Relaxed structures from a DFT study of S on Ge's site at the coherent twin boundary on (111) in Ge (Fd-3m)

They can include metastable forms, forms that only their symmetry keeps from distorting, and reference structures, such as a clean host or a free molecule. Many lattices were held, and may come from another functional. Learned potentials proposed many of the starting structures, and made any amorphous part.

A periodic cell with the fault and a point defect at one site (239 Ge and 1 S atoms), relaxed in r2SCAN:
240
Lattice="12.0491 -6.9566 0 0 13.9131 0 0 0 32.8123" pbc="T T T"
Ge 1.926 3.525 0.083
Ge 10.024 -3.489 2.441
Ge 8.042 -0.007 2.446
Ge 10.095 3.499 2.442
Ge 8.01 6.92 2.443
Ge -0.001 6.975 2.442
Ge 6.034 10.376 2.442
Ge 2.029 10.47 2.443
Ge 12.017 -6.884 2.451
Ge 4.07 -0.106 2.453
Ge 2.237 3.348 2.528
Ge 6.142 3.483 2.451
Ge 3.936 6.946 2.45
Ge 0.048 2.415 3.194
Ge 1.948 5.709 3.195
Ge 6.081 -1.237 3.275
Ge 10.046 -1.164 3.253
Ge 1.966 -1.109 3.281
Ge 8.127 2.307 3.275
Ge 5.958 5.806 3.281
Ge 10.042 5.806 3.261
Ge 8.034 9.24 3.263
Ge 0.03 9.292 3.262
Ge 4.01 9.267 3.261
S 4.861 1.829 3.616
Ge 12.033 -4.623 5.652
Ge 6.046 -1.184 5.731
Ge 10.051 -1.166 5.712
Ge 8.064 2.311 5.731
Ge 1.987 5.802 5.653
Ge 6.043 5.798 5.728
Ge 10.048 5.796 5.715
Ge 0.018 9.273 5.716
Ge 4.021 9.268 5.715
Ge 8.043 9.26 5.717
Ge 2.016 12.736 5.729
Ge 4.091 2.274 5.822
Ge 10.06 -5.8 6.534
Ge 8.055 -2.338 6.547
Ge 1.983 1.156 6.484
Ge 10.069 1.15 6.547
Ge 0.012 4.631 6.533
Ge 8.05 4.63 6.547
Ge 4.006 4.66 6.484
Ge 2.02 8.101 6.534
Ge 6.032 8.118 6.544
Ge 0.002 11.587 6.544
Ge 4.033 11.583 6.546
Ge 6.101 1.115 6.611
Ge 10.06 -5.805 9.013
Ge 4.031 -2.326 9.025
Ge 8.052 -2.333 9.025
Ge 2.036 1.164 8.986
Ge 10.064 1.151 9.025
Ge 0.01 4.632 9.01
Ge 4.027 4.612 8.987
Ge 8.047 4.63 9.025
Ge 2.026 8.104 9.013
Ge 6.038 8.11 9.021
Ge 0.013 11.586 9.021
Ge 6.067 1.136 9.073
Ge 2.02 -1.158 9.827
Ge 10.055 -1.168 9.846
Ge 0.02 2.313 9.828
Ge 4.041 2.304 9.839
Ge 2.023 5.782 9.828
Ge 6.029 5.785 9.827
Ge 10.055 5.791 9.843
Ge 0.021 9.266 9.844
Ge 4.028 9.266 9.843
Ge 8.05 9.262 9.844
Ge 6.043 -1.186 9.864
Ge 8.066 2.315 9.864
Ge 8.045 -4.645 12.299
Ge 2.019 -1.157 12.288
Ge 6.037 -1.172 12.314
Ge 10.053 -1.165 12.3
Ge 0.015 2.312 12.288
Ge 4.026 2.315 12.298
Ge 8.052 2.317 12.314
Ge 2.023 5.789 12.288
Ge 6.029 5.79 12.288
Ge 10.052 5.793 12.299
Ge 0.014 9.271 12.299
Ge 4.027 9.27 12.299
Ge 10.054 -3.485 13.113
Ge 0.01 -0.003 13.115
Ge 4.026 -0.005 13.116
Ge 8.045 -0.006 13.122
Ge 2.017 3.474 13.116
Ge 6.035 3.474 13.115
Ge 10.058 3.476 13.125
Ge 0.014 6.95 13.112
Ge 8.039 6.948 13.112
Ge 4.024 6.951 13.115
Ge 2.019 10.435 13.112
Ge 6.035 10.423 13.125
Ge 10.048 -3.481 15.573
Ge 0.005 0 15.574
Ge 4.02 -0.001 15.575
Ge 8.039 -0.001 15.579
Ge 2.013 3.477 15.575
Ge 6.029 3.478 15.575
Ge 10.049 3.479 15.581
Ge 0.008 6.954 15.572
Ge 4.021 6.955 15.574
Ge 8.035 6.954 15.572
Ge 2.014 10.437 15.572
Ge 6.03 10.43 15.581
Ge 10.043 -5.799 16.392
Ge 4.02 -2.32 16.395
Ge 8.038 -2.321 16.394
Ge 2.011 1.159 16.395
Ge 6.028 1.159 16.394
Ge 10.047 1.158 16.394
Ge 0.004 4.636 16.395
Ge 4.019 4.637 16.394
Ge 8.036 4.637 16.394
Ge 2.012 8.117 16.392
Ge 6.027 8.112 16.397
Ge 0.006 11.595 16.397
Ge 10.038 -5.795 18.852
Ge 4.013 -2.316 18.854
Ge 8.031 -2.317 18.853
Ge 12.047 -2.316 18.854
Ge 2.006 1.162 18.854
Ge 6.022 1.163 18.853
Ge 10.04 1.162 18.853
Ge 4.014 4.641 18.853
Ge 8.03 4.642 18.853
Ge 12.048 4.642 18.855
Ge 2.006 8.12 18.852
Ge 6.022 8.117 18.855
Ge 8.028 -4.636 19.672
Ge 12.045 -4.636 19.672
Ge 2.004 -1.156 19.674
Ge 6.02 -1.157 19.669
Ge 10.037 -1.157 19.672
Ge 4.012 2.322 19.671
Ge 8.029 2.323 19.669
Ge 12.046 2.323 19.672
Ge 2.005 5.801 19.672
Ge 6.02 5.8 19.674
Ge 10.037 5.8 19.672
Ge 4.012 9.278 19.672
Ge 8.024 -4.633 22.128
Ge 12.04 -4.632 22.129
Ge 1.998 -1.153 22.13
Ge 6.014 -1.153 22.125
Ge 10.031 -1.153 22.128
Ge 4.007 2.325 22.127
Ge 8.024 2.327 22.125
Ge 12.041 2.326 22.128
Ge 2 5.804 22.129
Ge 6.015 5.804 22.13
Ge 10.031 5.803 22.128
Ge 4.007 9.282 22.128
Ge 6.014 -3.472 22.949
Ge 10.03 -3.472 22.949
Ge 4.005 0.007 22.949
Ge 8.019 0.009 22.945
Ge 12.038 0.007 22.948
Ge 6.013 3.485 22.949
Ge 10.03 3.485 22.95
Ge 1.997 3.485 22.95
Ge 4.006 6.965 22.955
Ge 8.022 6.962 22.952
Ge 12.037 6.962 22.954
Ge 1.998 10.442 22.952
Ge 6.008 -3.469 25.429
Ge 10.024 -3.469 25.427
Ge 3.998 0.01 25.428
Ge 8.011 0.012 25.422
Ge 12.031 0.009 25.427
Ge 1.991 3.488 25.43
Ge 6.006 3.489 25.428
Ge 10.024 3.487 25.43
Ge 3.999 6.969 25.436
Ge 8.015 6.965 25.432
Ge 12.029 6.964 25.435
Ge 1.992 10.446 25.432
Ge 6.006 -1.149 26.249
Ge 10.018 -1.146 26.24
Ge 8.014 2.331 26.249
Ge 8.017 -4.628 26.251
Ge 12.032 -4.627 26.252
Ge 1.992 -1.148 26.255
Ge 4 2.329 26.252
Ge 12.033 2.328 26.251
Ge 1.991 5.808 26.252
Ge 6.007 5.806 26.255
Ge 10.02 5.804 26.259
Ge 4 9.291 26.259
Ge 12.025 -4.622 28.707
Ge 1.985 -1.14 28.713
Ge 6.001 -1.148 28.705
Ge 10.012 -1.144 28.692
Ge 3.989 2.333 28.708
Ge 8.01 2.331 28.705
Ge 12.028 2.33 28.707
Ge 1.981 5.808 28.707
Ge 5.995 5.806 28.713
Ge 10.011 5.805 28.719
Ge 3.994 9.295 28.72
Ge 8.011 9.285 28.707
Ge 3.993 -2.292 29.541
Ge 8.01 -2.306 29.519
Ge 12.013 -2.299 29.515
Ge 1.984 1.178 29.535
Ge 6.001 1.172 29.517
Ge 10.017 1.172 29.519
Ge 3.987 4.649 29.534
Ge 7.998 4.643 29.541
Ge 12.028 4.65 29.524
Ge 1.987 8.128 29.528
Ge 6.003 8.127 29.523
Ge 10.019 8.127 29.528
Ge 10.022 -5.786 31.987
Ge 3.99 -2.286 32.013
Ge 8.008 -2.314 31.976
Ge 12.016 -2.301 31.966
Ge 1.962 1.235 31.994
Ge 6.019 1.161 31.975
Ge 10.023 1.176 31.976
Ge 3.927 4.637 31.992
Ge 7.991 4.643 32.013
Ge 12.025 4.657 31.98
Ge 1.988 8.124 31.987
Ge 5.995 8.125 31.98
Ge 12.036 -6.942 32.805
Ge 10.015 -3.462 32.797
Ge 8.025 0.004 32.8
Ge 12.022 0.013 32.798
Ge 3.981 0.072 32.795
Ge 5.945 3.472 32.795
Ge 10.021 3.491 32.8
Ge 3.996 6.959 32.804
Ge 8.007 6.97 32.8
Ge 1.984 10.449 32.8
Ge 6.003 10.445 32.799

A periodic cell with the fault and a point defect at one site (239 Ge and 1 S atoms), relaxed in r2SCAN:
240
Lattice="12.0491 -6.9566 0 0 13.9131 0 0 0 32.8123" pbc="T T T"
Ge 10.039 -3.481 2.446
Ge 4.012 -0.085 2.415
Ge 8.034 -0.007 2.444
Ge 12.046 -0.003 2.443
Ge 1.933 3.516 2.414
Ge 6.095 3.518 2.413
Ge 10.037 3.474 2.445
Ge 12.037 6.949 2.441
Ge 4.012 6.96 2.444
Ge 8.028 6.954 2.445
Ge 2.006 10.433 2.445
Ge 6.022 10.433 2.444
Ge 12.037 -4.652 3.273
Ge 6.032 -1.166 3.273
Ge 10.045 -1.165 3.267
S 4.02 2.32 3.268
Ge 8.038 2.308 3.273
Ge 12.045 2.315 3.266
Ge 2.006 5.805 3.273
Ge 6.019 5.805 3.273
Ge 10.029 5.789 3.268
Ge 4.014 9.28 3.267
Ge 8.028 9.273 3.267
Ge 1.99 12.749 3.273
Ge 12.042 -4.637 5.728
Ge 6.018 -1.168 5.728
Ge 10.035 -1.161 5.723
Ge 8.032 2.321 5.728
Ge 12.045 2.315 5.722
Ge 1.998 5.794 5.728
Ge 6.027 5.795 5.728
Ge 10.039 5.795 5.724
Ge 4.013 9.27 5.723
Ge 8.029 9.272 5.723
Ge 2.006 12.746 5.728
Ge 4.016 2.318 5.796
Ge 8.031 -2.323 6.548
Ge 1.996 1.151 6.549
Ge 10.039 1.157 6.549
Ge 12.045 4.633 6.547
Ge 2.005 8.115 6.548
Ge 6.022 8.115 6.549
Ge 10.036 8.113 6.548
Ge 12.042 -2.32 6.552
Ge 6.034 1.149 6.551
Ge 4.013 4.65 6.551
Ge 8.034 4.637 6.553
Ge 4.013 11.587 6.552
Ge 10.041 -5.797 9.027
Ge 8.032 -2.32 9.026
Ge 2.005 1.157 9.029
Ge 6.028 1.156 9.031
Ge 10.04 1.16 9.028
Ge -0.001 4.638 9.032
Ge 4.016 4.642 9.031
Ge 8.033 4.637 9.033
Ge 2.007 8.115 9.026
Ge 6.025 8.115 9.028
Ge 0.001 11.593 9.026
Ge 4.016 11.592 9.032
Ge 8.032 -4.638 9.847
Ge 10.038 -1.16 9.849
Ge 4.016 2.318 9.842
Ge 10.041 5.797 9.848
Ge -0.001 9.274 9.846
Ge 4.015 9.273 9.849
Ge 12.047 -4.637 9.851
Ge 6.024 -1.163 9.852
Ge 8.034 2.319 9.853
Ge 2.005 5.798 9.852
Ge 6.026 5.798 9.853
Ge 2.008 12.75 9.851
Ge 8.034 -4.638 12.302
Ge 2.01 -1.16 12.305
Ge 6.024 -1.161 12.306
Ge 10.041 -1.159 12.304
Ge 0.001 2.321 12.305
Ge 4.017 2.319 12.3
Ge 8.034 2.32 12.307
Ge 2.007 5.797 12.306
Ge 6.026 5.797 12.307
Ge 10.042 5.798 12.303
Ge 0 9.277 12.302
Ge 4.017 9.275 12.304
Ge 10.04 -3.478 13.121
Ge 0.001 0.001 13.12
Ge 4.017 0.001 13.12
Ge 8.032 0 13.121
Ge 12.048 0.002 13.121
Ge 2.01 3.478 13.121
Ge 6.023 3.478 13.121
Ge 10.042 3.479 13.122
Ge 4.016 6.956 13.121
Ge 8.034 6.957 13.122
Ge 2.008 10.434 13.121
Ge 6.026 10.433 13.121
Ge 6.026 -3.478 15.578
Ge 10.041 -3.477 15.578
Ge 0.002 0.001 15.578
Ge 4.018 0.002 15.578
Ge 8.034 0.001 15.579
Ge 2.01 3.479 15.578
Ge 6.025 3.479 15.579
Ge 10.044 3.48 15.579
Ge 0 6.959 15.578
Ge 4.017 6.958 15.579
Ge 8.035 6.959 15.579
Ge 2.009 10.435 15.578
Ge 10.042 -5.796 16.397
Ge 4.017 -2.318 16.394
Ge 8.033 -2.318 16.397
Ge 2.009 1.16 16.396
Ge 6.025 1.16 16.396
Ge 10.041 1.161 16.397
Ge 0.001 4.639 16.394
Ge 4.017 4.639 16.396
Ge 8.034 4.639 16.394
Ge 2.008 8.117 16.397
Ge 6.026 8.116 16.397
Ge 0.001 11.596 16.397
Ge 10.042 -5.796 18.855
Ge 4.017 -2.318 18.852
Ge 8.033 -2.317 18.855
Ge 2.009 1.161 18.854
Ge 6.025 1.161 18.854
Ge 10.041 1.161 18.854
Ge 0.001 4.639 18.852
Ge 4.017 4.639 18.854
Ge 8.034 4.639 18.852
Ge 2.009 8.117 18.855
Ge 6.025 8.117 18.854
Ge 0.001 11.596 18.855
Ge 8.033 -4.637 19.671
Ge 2.01 -1.159 19.671
Ge 6.024 -1.159 19.67
Ge 10.041 -1.159 19.67
Ge 0.001 2.321 19.67
Ge 4.016 2.32 19.671
Ge 8.033 2.321 19.67
Ge 2.008 5.797 19.67
Ge 6.025 5.797 19.67
Ge 10.041 5.798 19.67
Ge 0 9.276 19.671
Ge 4.017 9.276 19.67
Ge 8.033 -4.637 22.126
Ge 2.01 -1.159 22.125
Ge 6.024 -1.158 22.124
Ge 10.042 -1.159 22.125
Ge 0.001 2.321 22.125
Ge 4.017 2.32 22.127
Ge 8.033 2.321 22.124
Ge 2.008 5.797 22.124
Ge 6.026 5.797 22.124
Ge 10.041 5.798 22.125
Ge 0.001 9.276 22.125
Ge 4.016 9.277 22.125
Ge 6.024 -3.478 22.947
Ge 10.041 -3.478 22.947
Ge 0 0.001 22.943
Ge 4.016 0.001 22.948
Ge 8.032 0.001 22.942
Ge 2.008 3.479 22.948
Ge 6.024 3.479 22.947
Ge 10.04 3.478 22.946
Ge 0 6.957 22.947
Ge 4.016 6.956 22.942
Ge 8.032 6.957 22.946
Ge 2.007 10.435 22.947
Ge 10.039 -3.479 25.425
Ge 0 0 25.42
Ge 4.015 -0.001 25.427
Ge 8.03 0 25.419
Ge 12.048 -0.001 25.425
Ge 2.006 3.478 25.427
Ge 6.023 3.478 25.425
Ge 10.039 3.478 25.424
Ge 4.015 6.954 25.419
Ge 8.031 6.956 25.424
Ge 2.006 10.435 25.425
Ge 6.023 10.434 25.425
Ge 8.031 -4.638 26.245
Ge 2.006 -1.159 26.246
Ge 6.025 -1.159 26.245
Ge 10.038 -1.158 26.242
Ge -0.001 2.318 26.246
Ge 4.016 2.319 26.247
Ge 8.032 2.318 26.245
Ge 12.048 2.319 26.245
Ge 2.008 5.797 26.245
Ge 6.023 5.797 26.245
Ge 10.042 5.798 26.241
Ge 4.015 9.272 26.242
Ge 12.043 -4.64 28.7
Ge 6.022 -1.163 28.7
Ge 10.035 -1.161 28.696
Ge 4.012 2.316 28.704
Ge 8.03 2.316 28.7
Ge 12.046 2.316 28.701
Ge 2.004 5.796 28.7
Ge 6.022 5.796 28.7
Ge 10.039 5.796 28.696
Ge 4.012 9.271 28.696
Ge 8.029 9.273 28.701
Ge 2.003 12.749 28.701
Ge 8.031 -2.321 29.518
Ge 12.044 -2.319 29.512
Ge 2.003 1.156 29.517
Ge 6.023 1.157 29.517
Ge 10.038 1.156 29.518
Ge 4.014 4.637 29.517
Ge 8.032 4.637 29.512
Ge 12.044 4.635 29.518
Ge 2.006 8.115 29.518
Ge 6.02 8.115 29.518
Ge 10.036 8.112 29.518
Ge 4.013 11.589 29.512
Ge 8.03 -2.325 31.978
Ge 12.043 -2.321 31.974
Ge 1.995 1.151 31.976
Ge 6.025 1.152 31.976
Ge 10.039 1.155 31.978
Ge 4.011 4.642 31.976
Ge 8.03 4.635 31.974
Ge 12.042 4.631 31.977
Ge 2.002 8.116 31.978
Ge 6.021 8.115 31.978
Ge 10.032 8.112 31.978
Ge 4.012 11.589 31.974
Ge 10.041 -3.483 32.8
Ge 4.011 0 32.783
Ge 8.033 -0.006 32.798
Ge 12.048 -0.005 32.799
Ge 2.006 3.473 32.783
Ge 6.018 3.474 32.783
Ge 10.033 3.473 32.8
Ge 12.037 6.949 32.796
Ge 4.012 6.959 32.798
Ge 8.025 6.951 32.8
Ge 2.005 10.436 32.8
Ge 6.02 10.435 32.8

A periodic cell with the fault and a point defect at one site (239 Ge and 1 S atoms), relaxed in r2SCAN:
240
Lattice="12.0491 -6.9566 0 0 13.9131 0 0 0 32.8123" pbc="T T T"
Ge 6.036 -3.478 -0.003
Ge 6.039 3.487 -0.001
Ge 0.005 6.967 -0.003
Ge 10.023 3.474 0.06
Ge 8.02 6.943 0.06
S 0.854 0.493 2.1
Ge 10.001 -3.529 2.435
Ge 4.112 0.012 2.439
Ge 2.066 3.555 2.439
Ge 1.945 10.425 2.435
Ge 8.063 -0.016 2.452
Ge 12.043 0.009 2.454
Ge 6.031 3.482 2.46
Ge 9.981 3.57 2.519
Ge 8.082 6.859 2.519
Ge 4.018 6.99 2.452
Ge 6.029 10.425 2.454
Ge 10.275 5.932 3.186
Ge 2.13 -1.165 3.266
Ge 6.08 -1.18 3.272
Ge 10.062 -1.193 3.272
Ge 4.029 2.326 3.269
Ge 8.034 2.302 3.273
Ge 11.971 2.331 3.264
Ge 0.056 2.426 3.266
Ge 6.011 5.807 3.273
Ge 2.018 5.855 3.272
Ge 8.004 9.202 3.264
Ge 3.997 9.31 3.272
Ge 9.958 5.749 5.629
Ge 12.014 -4.71 5.73
Ge 6.004 -1.174 5.724
Ge 10.015 -1.173 5.725
Ge 4.011 2.315 5.724
Ge 8.006 2.305 5.727
Ge 12.03 2.316 5.72
Ge 1.985 5.786 5.724
Ge 6 5.781 5.727
Ge 3.992 9.259 5.725
Ge 8.021 9.259 5.72
Ge 1.929 12.759 5.73
Ge 12.022 -2.351 6.514
Ge 8.009 -2.339 6.548
Ge 10.024 1.152 6.542
Ge 11.962 4.637 6.536
Ge 9.998 8.04 6.536
Ge 1.979 8.105 6.548
Ge 6.01 8.104 6.542
Ge 3.975 11.586 6.514
Ge 6.01 1.141 6.55
Ge 2.006 1.158 6.551
Ge 3.993 4.633 6.551
Ge 8.001 4.619 6.563
Ge 8.012 -2.333 9.024
Ge 12.028 -2.345 9.006
Ge 1.989 1.147 9.03
Ge 6.004 1.145 9.028
Ge 10.021 1.146 9.022
Ge 3.995 4.626 9.028
Ge 7.997 4.617 9.034
Ge 12.02 4.628 9.015
Ge 1.986 8.104 9.024
Ge 6.004 8.104 9.022
Ge 10.019 8.095 9.015
Ge 3.984 11.588 9.006
Ge 12.023 -4.657 9.843
Ge 5.998 -1.176 9.838
Ge 10.023 -1.175 9.837
Ge 3.997 2.307 9.848
Ge 12.027 2.31 9.843
Ge 1.982 5.781 9.838
Ge 10.01 5.778 9.845
Ge 3.994 9.267 9.837
Ge 8.014 9.259 9.843
Ge 1.979 12.74 9.843
Ge 8.012 2.301 9.854
Ge 5.999 5.787 9.854
Ge 12.032 -4.649 12.3
Ge 6.005 -1.173 12.296
Ge 10.027 -1.172 12.296
Ge 4 2.309 12.304
Ge 8.017 2.304 12.307
Ge 12.032 2.311 12.299
Ge 1.987 5.786 12.296
Ge 6.004 5.79 12.307
Ge 10.022 5.785 12.3
Ge 3.999 9.269 12.296
Ge 8.017 9.264 12.299
Ge 1.99 12.744 12.3
Ge 10.025 -3.489 13.118
Ge 3.999 -0.011 13.118
Ge 8.016 -0.016 13.116
Ge 12.032 -0.009 13.117
Ge 1.991 3.468 13.118
Ge 6.009 3.468 13.12
Ge 10.024 3.468 13.121
Ge 3.995 6.949 13.116
Ge 8.016 6.946 13.121
Ge 12.03 6.945 13.118
Ge 1.991 10.425 13.118
Ge 6.009 10.423 13.117
Ge 10.031 -3.485 15.577
Ge 4.006 -0.007 15.578
Ge 8.022 -0.01 15.576
Ge 12.038 -0.006 15.577
Ge 1.997 3.472 15.578
Ge 6.014 3.472 15.579
Ge 10.03 3.471 15.579
Ge 4.002 6.952 15.576
Ge 8.022 6.951 15.579
Ge 12.038 6.95 15.577
Ge 1.998 10.429 15.577
Ge 6.014 10.428 15.577
Ge 8.022 -2.327 16.398
Ge 12.039 -2.325 16.396
Ge 1.997 1.153 16.396
Ge 6.015 1.152 16.396
Ge 10.029 1.152 16.395
Ge 4.005 4.633 16.396
Ge 8.022 4.631 16.397
Ge 12.039 4.631 16.397
Ge 1.996 8.111 16.398
Ge 6.012 8.109 16.395
Ge 10.03 8.11 16.396
Ge 4.006 11.588 16.396
Ge 8.028 -2.322 18.857
Ge 12.044 -2.321 18.856
Ge 2.003 1.157 18.855
Ge 6.02 1.156 18.856
Ge 10.036 1.156 18.854
Ge 4.011 4.636 18.856
Ge 8.028 4.635 18.855
Ge 12.045 4.635 18.855
Ge 2.003 8.114 18.857
Ge 6.019 8.114 18.854
Ge 10.036 8.114 18.855
Ge 4.012 11.592 18.855
Ge 12.044 -4.64 19.673
Ge 6.02 -1.163 19.675
Ge 10.037 -1.162 19.675
Ge 4.011 2.316 19.673
Ge 8.03 2.316 19.672
Ge 12.044 2.317 19.673
Ge 2.003 5.795 19.675
Ge 6.02 5.796 19.672
Ge 10.036 5.795 19.673
Ge 4.012 9.273 19.675
Ge 8.028 9.272 19.673
Ge 2.004 12.751 19.673
Ge 8.036 -4.636 22.129
Ge 2.011 -1.158 22.129
Ge 6.027 -1.159 22.132
Ge 10.044 -1.156 22.132
Ge 0.002 2.321 22.13
Ge 4.019 2.321 22.13
Ge 8.038 2.32 22.127
Ge 2.009 5.8 22.132
Ge 6.028 5.802 22.127
Ge 10.044 5.799 22.129
Ge 0.003 9.278 22.129
Ge 4.02 9.277 22.132
Ge 6.031 3.482 22.943
Ge 6.03 -3.479 22.957
Ge 10.043 -3.476 22.952
Ge 0.002 0.002 22.951
Ge 4.018 0.001 22.952
Ge 8.035 0.002 22.952
Ge 2.009 3.48 22.952
Ge 10.045 3.481 22.953
Ge 0.002 6.962 22.957
Ge 4.019 6.958 22.952
Ge 8.037 6.959 22.953
Ge 2.011 10.436 22.952
Ge 6.037 -3.477 25.439
Ge 10.048 -3.47 25.431
Ge 0.008 0.005 25.431
Ge 4.024 0.004 25.431
Ge 8.041 0.006 25.431
Ge 2.015 3.484 25.431
Ge 6.042 3.489 25.419
Ge 10.051 3.485 25.433
Ge 0.007 6.968 25.439
Ge 4.025 6.962 25.431
Ge 8.044 6.963 25.433
Ge 2.018 10.439 25.431
Ge 4.037 2.332 26.233
Ge 8.051 -4.635 26.266
Ge 2.015 -1.157 26.253
Ge 6.035 -1.154 26.252
Ge 10.05 -1.151 26.256
Ge 0.005 2.325 26.253
Ge 8.045 2.326 26.252
Ge 2.017 5.804 26.252
Ge 6.036 5.805 26.252
Ge 10.052 5.804 26.258
Ge 0.011 9.291 26.266
Ge 4.027 9.28 26.256
Ge 8.057 -4.635 28.728
Ge 2.022 -1.15 28.71
Ge 6.038 -1.152 28.707
Ge 10.053 -1.146 28.712
Ge 0.015 2.327 28.71
Ge 4.056 2.342 28.681
Ge 8.051 2.33 28.707
Ge 2.02 5.806 28.707
Ge 6.042 5.808 28.707
Ge 10.049 5.803 28.717
Ge 0.014 9.296 28.728
Ge 4.033 9.28 28.712
Ge 4.03 -2.312 29.525
Ge 8.047 -2.31 29.529
Ge 2.051 1.185 29.473
Ge 6.047 1.168 29.522
Ge 10.056 1.174 29.536
Ge 0.012 4.648 29.525
Ge 8.043 4.645 29.536
Ge 4.035 4.654 29.522
Ge 2.022 8.125 29.529
Ge 6.044 8.123 29.536
Ge 10.071 -5.802 29.559
Ge 0.01 11.624 29.56
Ge 2.083 1.203 31.918
Ge 4.036 -2.312 31.982
Ge 8.037 -2.311 31.985
Ge 6.051 1.171 31.98
Ge 10.051 1.176 31.994
Ge 8.048 4.647 31.993
Ge 12.04 4.616 32.041
Ge 0.016 4.651 31.982
Ge 4.04 4.655 31.98
Ge 2.017 8.116 31.985
Ge 6.044 8.117 31.995
Ge 10.018 8.119 32.041
Ge 0.076 0.044 32.703
Ge 10.051 -3.461 32.796
Ge 4.049 0.008 32.793
Ge 8.051 0.004 32.808
Ge 2.031 3.502 32.793
Ge 4.028 6.971 32.808
Ge 2.028 10.436 32.797
